Relaxed structures from a DFT study of the aqueous cleavage of the Si-C bond of Si(OH)3-CH2SiH3 (a cluster model of SiC or SiCO) by F⁻; 6 further explicit waters

They can include metastable forms and fragments. Learned potentials proposed many of the starting structures.

The reactants' complex (1 C, 1 F, 20 H, 9 O and 2 Si atoms, charge -1, singlet), relaxed in B3LYP-D4 in a continuum of water:
33
pbc="F F F"
O 0.738 -0.353 -1.178
Si -0.181 -1.371 -0.25
O -1.624 -1.557 -1.014
O -0.376 -0.707 1.245
C 0.61 -3.03 -0.07
Si 0.926 -4.011 -1.634
F -1.594 1.561 1.295
O -0.02 3.096 -0.228
O -0.192 2.435 3.35
O 2.21 1.484 0.113
O -0.621 1.609 -2.56
O -2.839 0.897 -0.983
O 1.713 0.497 2.684
H 1.356 0.273 -0.703
H -2.18 -0.735 -1.057
H -0.862 0.172 1.29
H 1.58 -2.89 0.441
H -0.015 -3.648 0.6
H -0.347 -4.328 -2.334
H 1.793 -3.255 -2.575
H 1.605 -5.296 -1.32
H -0.621 2.569 0.353
H -0.22 2.763 -1.128
H -0.792 2.128 2.621
H -0.673 2.251 4.17
H 1.49 2.156 0.029
H 2.151 1.185 1.052
H -0.095 0.844 -2.225
H -0.43 1.68 -3.507
H -2.473 1.201 -0.117
H -2.219 1.268 -1.646
H 1.134 1.215 3.033
H 1.067 -0.103 2.251

The products' complex (1 C, 1 F, 20 H, 9 O and 2 Si atoms, charge -1, singlet), relaxed in B3LYP-D4 in a continuum of water:
33
pbc="F F F"
O 0.29 -0.794 -0.781
Si 0.552 -1.762 0.446
O 1.471 -1.162 1.658
O 1.194 -3.224 0.064
C -0.586 1.979 2.095
Si -1.856 0.927 2.971
F -0.875 -2.107 1.172
O 1.695 1.428 -1.197
O 0.34 -4.273 -2.303
O -0.619 3.049 -1.374
O 2.781 1.18 1.262
O 0.107 -1.728 -3.235
O -1.908 0.653 -1.066
H 1.193 0.573 -1.07
H 1.947 -0.301 1.523
H -2.431 0.592 -0.252
H -0.089 1.404 1.301
H -1.066 2.857 1.635
H -2.605 1.727 3.978
H -2.849 0.385 2.002
H -1.229 -0.218 3.68
H 0.184 2.332 2.8
H 0.983 2.1 -1.279
H -0.546 -4.664 -2.258
H 0.217 -3.398 -2.754
H -0.797 3.353 -2.276
H 0.203 -1.34 -2.312
H 2.409 1.399 0.364
H 2.398 1.84 1.859
H 0.9 -1.447 -3.714
H 0.864 -3.658 -0.763
H -1.163 2.227 -1.268
H -1.106 0.071 -0.908

An intermediate (1 C, 1 F, 20 H, 9 O and 2 Si atoms, charge -1, singlet), relaxed in B3LYP-D4 in a continuum of water:
33
pbc="F F F"
O 0.771 0.028 0.527
Si -0.706 0.848 0.536
O -1.911 0.592 -0.639
O 0.042 2.093 -0.459
C -1.111 1.949 2.007
Si 0.254 2.01 3.276
F -1.414 -0.585 1.411
O -1.166 0.029 -3.223
O 2.227 -0.839 -1.568
O -1.087 -2.98 0.125
O 1.218 1.469 -2.83
O -0.002 -2.348 -2.343
O 1.213 -2.543 1.603
H -1.505 0.258 -2.324
H -2.553 -0.082 -0.372
H -0.562 2.82 -0.661
H -2.022 1.598 2.518
H -1.291 2.985 1.672
H 1.516 2.546 2.699
H -0.104 2.885 4.429
H 0.548 0.66 3.828
H -0.478 -1.57 -2.722
H -0.326 0.541 -3.269
H 3.105 -1.109 -1.26
H 1.757 -0.477 -0.77
H 0.424 -2.88 1.114
H -1.344 -2.125 0.531
H 1.763 0.696 -2.578
H 0.809 1.738 -1.964
H -0.744 -2.743 -0.772
H 0.87 -1.97 -2.095
H 0.806 -0.81 1.034
H 1.004 -2.685 2.539
